Relaxed crystal structures

Nb3N5 (Cmcm), relaxed in r2SCAN:
{"group": "Cmcm", "cell": {"a": 3.865, "b": 10.312, "c": 10.321}, "sites": [["Nb", "4c", 0, 0.2011, 0.25], ["Nb", "8f", 0, 0.1311, 0.5597], ["N", "4c", 0, 0.7637, 0.25], ["N", "8f", 0, 0.0468, 0.1189], ["N", "8f", 0, 0.3081, 0.0748]]}

HfNb11N20 (Pm), relaxed in r2SCAN:
{"group": "Pm", "cell": {"a": 7.74, "b": 10.378, "c": 5.516, "beta": 110.53}, "sites": [["Hf", "1a", 0.0997, 0, 0.3984], ["Nb", "1a", 0.6008, 0, 0.4027], ["Nb", "1b", 0.8998, 0.5, 0.5977], ["Nb", "1b", 0.3996, 0.5, 0.5995], ["Nb", "2c", 0.0645, 0.311, 0.258], ["Nb", "2c", 0.5653, 0.3104, 0.2628], ["Nb", "2c", 0.934, 0.1905, 0.7333], ["Nb", "2c", 0.4336, 0.1894, 0.7367], ["N", "1a", 0.3936, 0, 0.5451], ["N", "1a", 0.8787, 0, 0.5433], ["N", "1b", 0.1189, 0.5, 0.4744], ["N", "1b", 0.6165, 0.5, 0.4682], ["N", "2c", 0.0214, 0.137, 0.0889], ["N", "2c", 0.5239, 0.1313, 0.0943], ["N", "2c", 0.9747, 0.372, 0.9049], ["N", "2c", 0.4784, 0.3694, 0.9064], ["N", "2c", 0.1558, 0.1798, 0.6211], ["N", "2c", 0.6521, 0.1789, 0.6104], ["N", "2c", 0.8459, 0.3259, 0.3834], ["N", "2c", 0.3457, 0.3261, 0.3836]]}

ScNb11N20 (Pm), relaxed in r2SCAN:
{"group": "Pm", "cell": {"a": 7.733, "b": 10.388, "c": 5.517, "beta": 110.51}, "sites": [["Sc", "1a", 0.0994, 0, 0.3984], ["Nb", "1a", 0.6008, 0, 0.4029], ["Nb", "1b", 0.9004, 0.5, 0.5989], ["Nb", "1b", 0.3986, 0.5, 0.6005], ["Nb", "2c", 0.0639, 0.309, 0.2565], ["Nb", "2c", 0.565, 0.3108, 0.2619], ["Nb", "2c", 0.9345, 0.1884, 0.7324], ["Nb", "2c", 0.4312, 0.187, 0.7347], ["N", "1a", 0.3988, 0, 0.5552], ["N", "1a", 0.8769, 0, 0.55], ["N", "1b", 0.1193, 0.5, 0.4768], ["N", "1b", 0.6156, 0.5, 0.4651], ["N", "2c", 0.0217, 0.1387, 0.0879], ["N", "2c", 0.5235, 0.1315, 0.0948], ["N", "2c", 0.9735, 0.373, 0.9047], ["N", "2c", 0.4785, 0.3696, 0.9061], ["N", "2c", 0.1561, 0.1809, 0.6225], ["N", "2c", 0.6511, 0.1802, 0.608], ["N", "2c", 0.8459, 0.3254, 0.3841], ["N", "2c", 0.3458, 0.3258, 0.3848]]}

Nb29N50 (Amm2), relaxed in r2SCAN:
{"group": "Amm2", "cell": {"a": 10.303, "b": 19.408, "c": 10.313}, "sites": [["Nb", "4d", 0, 0.2, 0.2023], ["Nb", "4d", 0, 0.3995, 0.2011], ["Nb", "2b", 0.5, 0, 0.7975], ["Nb", "4e", 0.5, 0.1997, 0.7972], ["Nb", "4e", 0.5, 0.4019, 0.7982], ["Nb", "4c", 0.3015, 0, 0.1299], ["Nb", "8f", 0.3115, 0.1998, 0.1318], ["Nb", "8f", 0.31, 0.3997, 0.1283], ["Nb", "4c", 0.1913, 0, 0.8672], ["Nb", "8f", 0.1901, 0.1992, 0.8692], ["Nb", "8f", 0.1814, 0.3987, 0.8652], ["N", "2a", 0, 0, 0.762], ["N", "4d", 0, 0.2002, 0.7663], ["N", "4d", 0, 0.3944, 0.7835], ["N", "2b", 0.5, 0, 0.2405], ["N", "4e", 0.5, 0.2003, 0.2341], ["N", "4e", 0.5, 0.4002, 0.234], ["N", "4c", 0.1391, 0, 0.043], ["N", "8f", 0.1306, 0.1994, 0.0468], ["N", "8f", 0.1304, 0.3976, 0.0478], ["N", "4c", 0.3747, 0, 0.9529], ["N", "8f", 0.3694, 0.1998, 0.9522], ["N", "8f", 0.3695, 0.4014, 0.9522], ["N", "4c", 0.1879, 0, 0.3179], ["N", "8f", 0.1795, 0.2019, 0.3051], ["N", "8f", 0.1751, 0.3998, 0.3079], ["N", "4c", 0.3232, 0, 0.6914], ["N", "8f", 0.3257, 0.1994, 0.6902], ["N", "8f", 0.3235, 0.3994, 0.6921]]}

CuNb29N50 (Amm2), relaxed in r2SCAN:
{"group": "Amm2", "cell": {"a": 10.333, "b": 19.292, "c": 10.346}, "sites": [["Cu", "2a", 0, 0, 0.2724], ["Nb", "4d", 0, 0.1986, 0.2023], ["Nb", "4d", 0, 0.3997, 0.1999], ["Nb", "2b", 0.5, 0, 0.7984], ["Nb", "4e", 0.5, 0.2006, 0.7994], ["Nb", "4e", 0.5, 0.4018, 0.7995], ["Nb", "4c", 0.3027, 0, 0.1254], ["Nb", "8f", 0.3103, 0.1997, 0.1318], ["Nb", "8f", 0.31, 0.3997, 0.1307], ["Nb", "4c", 0.19, 0, 0.8686], ["Nb", "8f", 0.19, 0.1998, 0.8695], ["Nb", "8f", 0.1892, 0.3995, 0.8684], ["N", "2a", 0, 0, 0.7598], ["N", "4d", 0, 0.2016, 0.7634], ["N", "4d", 0, 0.4003, 0.7833], ["N", "2b", 0.5, 0, 0.2428], ["N", "4e", 0.5, 0.2002, 0.2336], ["N", "4e", 0.5, 0.3996, 0.2345], ["N", "4c", 0.1382, 0, 0.0419], ["N", "8f", 0.1302, 0.1992, 0.0475], ["N", "8f", 0.1312, 0.3985, 0.0478], ["N", "4c", 0.3728, 0, 0.9509], ["N", "8f", 0.3686, 0.2005, 0.9531], ["N", "8f", 0.3701, 0.399, 0.9542], ["N", "4c", 0.1806, 0, 0.3136], ["N", "8f", 0.1766, 0.2005, 0.3058], ["N", "8f", 0.1744, 0.3992, 0.3075], ["N", "4c", 0.3241, 0, 0.6901], ["N", "8f", 0.3247, 0.2002, 0.6931], ["N", "8f", 0.3245, 0.4, 0.6928]]}

NiNb29N50 (Amm2), relaxed in r2SCAN:
{"group": "Amm2", "cell": {"a": 10.279, "b": 19.311, "c": 10.293}, "sites": [["Ni", "2a", 0, 0, 0.1924], ["Nb", "4d", 0, 0.198, 0.1958], ["Nb", "4d", 0, 0.3993, 0.2], ["Nb", "2b", 0.5, 0, 0.7995], ["Nb", "4e", 0.5, 0.1998, 0.7978], ["Nb", "4e", 0.5, 0.4014, 0.7995], ["Nb", "4c", 0.3058, 0, 0.1308], ["Nb", "8f", 0.3105, 0.1998, 0.1303], ["Nb", "8f", 0.3084, 0.4006, 0.1293], ["Nb", "4c", 0.1859, 0, 0.8727], ["Nb", "8f", 0.1893, 0.2, 0.8663], ["Nb", "8f", 0.1854, 0.4006, 0.8643], ["N", "2a", 0, 0, 0.765], ["N", "4d", 0, 0.1998, 0.7641], ["N", "4d", 0, 0.4003, 0.7546], ["N", "2b", 0.5, 0, 0.2348], ["N", "4e", 0.5, 0.1994, 0.2348], ["N", "4e", 0.5, 0.4001, 0.2358], ["N", "4c", 0.1284, 0, 0.0502], ["N", "8f", 0.1313, 0.2004, 0.0445], ["N", "8f", 0.1304, 0.3984, 0.0461], ["N", "4c", 0.3674, 0, 0.9545], ["N", "8f", 0.3698, 0.1996, 0.9521], ["N", "8f", 0.3678, 0.4034, 0.9514], ["N", "4c", 0.1573, 0, 0.3062], ["N", "8f", 0.1744, 0.1997, 0.3065], ["N", "8f", 0.1757, 0.4, 0.3079], ["N", "4c", 0.3243, 0, 0.6926], ["N", "8f", 0.3244, 0.2001, 0.69], ["N", "8f", 0.3223, 0.4004, 0.6934]]}

AuNb29N50 (Amm2), relaxed in r2SCAN:
{"group": "Amm2", "cell": {"a": 10.371, "b": 19.348, "c": 10.344}, "sites": [["Au", "2a", 0, 0, 0.2891], ["Nb", "4d", 0, 0.2002, 0.2021], ["Nb", "4d", 0, 0.4001, 0.2002], ["Nb", "2b", 0.5, 0, 0.7965], ["Nb", "4e", 0.5, 0.2003, 0.7994], ["Nb", "4e", 0.5, 0.4011, 0.7983], ["Nb", "4c", 0.3061, 0, 0.1245], ["Nb", "8f", 0.3106, 0.2002, 0.1322], ["Nb", "8f", 0.3102, 0.3996, 0.1316], ["Nb", "4c", 0.191, 0, 0.8686], ["Nb", "8f", 0.1908, 0.1995, 0.87], ["Nb", "8f", 0.193, 0.3977, 0.8701], ["N", "2a", 0, 0, 0.759], ["N", "4d", 0, 0.2011, 0.7649], ["N", "4d", 0, 0.3947, 0.7885], ["N", "2b", 0.5, 0, 0.2463], ["N", "4e", 0.5, 0.2012, 0.2337], ["N", "4e", 0.5, 0.3998, 0.2332], ["N", "4c", 0.142, 0, 0.0423], ["N", "8f", 0.1305, 0.1998, 0.0481], ["N", "8f", 0.1316, 0.3987, 0.0476], ["N", "4c", 0.3739, 0, 0.949], ["N", "8f", 0.3685, 0.2003, 0.9531], ["N", "8f", 0.3704, 0.3962, 0.9546], ["N", "4c", 0.1959, 0, 0.3161], ["N", "8f", 0.1797, 0.2017, 0.3052], ["N", "8f", 0.1744, 0.3994, 0.3071], ["N", "4c", 0.3241, 0, 0.6892], ["N", "8f", 0.3253, 0.1996, 0.6936], ["N", "8f", 0.3273, 0.3994, 0.6911]]}

Nb29N49 (Cm), relaxed in PBEsol:
{"group": "Cm", "cell": {"a": 10.243, "b": 19.444, "c": 10.207, "beta": 90.04}, "sites": [["Nb", "4b", 0.2083, 0.2014, -0.0022], ["Nb", "4b", 0.2023, 0.4007, 0], ["Nb", "2a", 0.796, 0, 0.5074], ["Nb", "4b", 0.7978, 0.1997, 0.503], ["Nb", "4b", 0.803, 0.4024, 0.5032], ["Nb", "2a", 0.1226, 0, 0.3163], ["Nb", "2a", 0.1317, 0, 0.7068], ["Nb", "4b", 0.1369, 0.2001, 0.316], ["Nb", "4b", 0.135, 0.199, 0.693], ["Nb", "4b", 0.1327, 0.4011, 0.3109], ["Nb", "4b", 0.1314, 0.3992, 0.693], ["Nb", "2a", 0.8722, 0, 0.1894], ["Nb", "2a", 0.8692, 0, 0.811], ["Nb", "4b", 0.8766, 0.1935, 0.1928], ["Nb", "4b", 0.8702, 0.1999, 0.8114], ["Nb", "4b", 0.8654, 0.3861, 0.1866], ["Nb", "4b", 0.8639, 0.4038, 0.8206], ["N", "2a", 0.7636, 0, 0.0016], ["N", "4b", 0.7709, 0.1992, 0.0037], ["N", "4b", 0.7879, 0.3935, 0.0095], ["N", "2a", 0.2412, 0, 0.5016], ["N", "4b", 0.2362, 0.1984, 0.5004], ["N", "4b", 0.2365, 0.3995, 0.5028], ["N", "2a", 0.05, 0, 0.1446], ["N", "2a", 0.0429, 0, 0.8687], ["N", "4b", 0.0553, 0.1978, 0.1339], ["N", "4b", 0.0498, 0.1999, 0.8734], ["N", "4b", 0.0493, 0.4008, 0.132], ["N", "4b", 0.0487, 0.3999, 0.8734], ["N", "2a", 0.9498, 0, 0.3774], ["N", "2a", 0.9535, 0, 0.6293], ["N", "4b", 0.9585, 0.1956, 0.3742], ["N", "4b", 0.955, 0.2, 0.6314], ["N", "4b", 0.9572, 0.3992, 0.3755], ["N", "4b", 0.9545, 0.3984, 0.6312], ["N", "2a", 0.321, 0, 0.8125], ["N", "4b", 0.3197, 0.2063, 0.1843], ["N", "4b", 0.309, 0.2014, 0.8223], ["N", "4b", 0.3103, 0.4013, 0.1781], ["N", "4b", 0.3098, 0.3994, 0.8248], ["N", "2a", 0.692, 0, 0.3265], ["N", "2a", 0.6883, 0, 0.6795], ["N", "4b", 0.6942, 0.2001, 0.3251], ["N", "4b", 0.6923, 0.2004, 0.6765], ["N", "4b", 0.7043, 0.4037, 0.3118], ["N", "4b", 0.6943, 0.4, 0.681]]}
